Relaxed crystal structures

Mo8P5 (Pm), relaxed in PBE:
{"group": "Pm", "cell": {"a": 6.574, "b": 3.205, "c": 9.446, "beta": 109.43}, "sites": [["Mo", "1a", 0, 0, 0], ["Mo", "1a", 0.0097, 0, 0.322], ["Mo", "1a", 0.2151, 0, 0.7541], ["Mo", "1a", 0.4474, 0, 0.5306], ["Mo", "1a", 0.5685, 0, 0.0575], ["Mo", "1b", 0.3398, 0.5, 0.2479], ["Mo", "1b", 0.6082, 0.5, 0.8023], ["Mo", "1b", 0.8205, 0.5, 0.5323], ["P", "1a", 0.6352, 0, 0.3256], ["P", "1a", 0.8354, 0, 0.7328], ["P", "1b", 0.1896, 0.5, 0.5397], ["P", "1b", 0.2719, 0.5, 0.9594], ["P", "1b", 0.8624, 0.5, 0.1276]]}

MoFeP (Pnma), relaxed in PBE:
{"group": "Pnma", "cell": {"a": 5.895, "b": 3.674, "c": 6.72}, "sites": [["Mo", "4c", 0.0272, 0.25, 0.6729], ["Fe", "4c", 0.1399, 0.25, 0.0627], ["P", "4c", 0.7696, 0.25, 0.1205]]}

MoCoP (Pnma), relaxed in PBE:
{"group": "Pnma", "cell": {"a": 5.805, "b": 3.736, "c": 6.728}, "sites": [["Mo", "4c", 0.0321, 0.25, 0.6699], ["Co", "4c", 0.1403, 0.25, 0.0673], ["P", "4c", 0.7663, 0.25, 0.1194]]}

MoFeP (P-62m), relaxed in PBE:
{"group": "P-62m", "cell": {"a": 5.816, "c": 3.748}, "sites": [["Mo", "3g", 0.587, 0, 0.5], ["Fe", "3f", 0.2525, 0, 0], ["P", "2c", "1/3", "2/3", 0], ["P", "1b", 0, 0, 0.5]]}

Mo5SiP2 (I4/mcm), relaxed in PBE:
{"group": "I4/mcm", "cell": {"a": 9.487, "c": 5.017}, "sites": [["Mo", "4b", 0, 0.5, 0.25], ["Mo", "16k", 0.0765, 0.2217, 0], ["Si", "4a", 0, 0, 0.25], ["P", "8h", 0.1662, 0.6662, 0]]}

Mo5Si2P (I4/mcm), no spin, relaxed in PBE:
{"group": "I4/mcm", "cell": {"a": 9.605, "c": 4.942}, "sites": [["Mo", "4b", 0, 0.5, 0.25], ["Mo", "16k", 0.075, 0.2202, 0], ["P", "4a", 0, 0, 0.25], ["Si", "8h", 0.1672, 0.6672, 0]]}

Mo2CrP (I-42m), relaxed in PBE:
{"group": "I-42m", "cell": {"a": 9.599, "c": 4.779}, "sites": [["Mo", "8g", 0.3557, 0, 0.5], ["Cr", "8i", 0.0858, 0.0858, 0.2709], ["Mo", "8i", 0.2999, 0.2999, 0.2537], ["P", "8f", 0.2805, 0, 0]]}

MoNiP (Pnma), relaxed in PBE:
{"group": "Pnma", "cell": {"a": 5.773, "b": 3.668, "c": 7.024}, "sites": [["Mo", "4c", 0.0267, 0.25, 0.672], ["Ni", "4c", 0.1384, 0.25, 0.0654], ["P", "4c", 0.7564, 0.25, 0.1195]]}
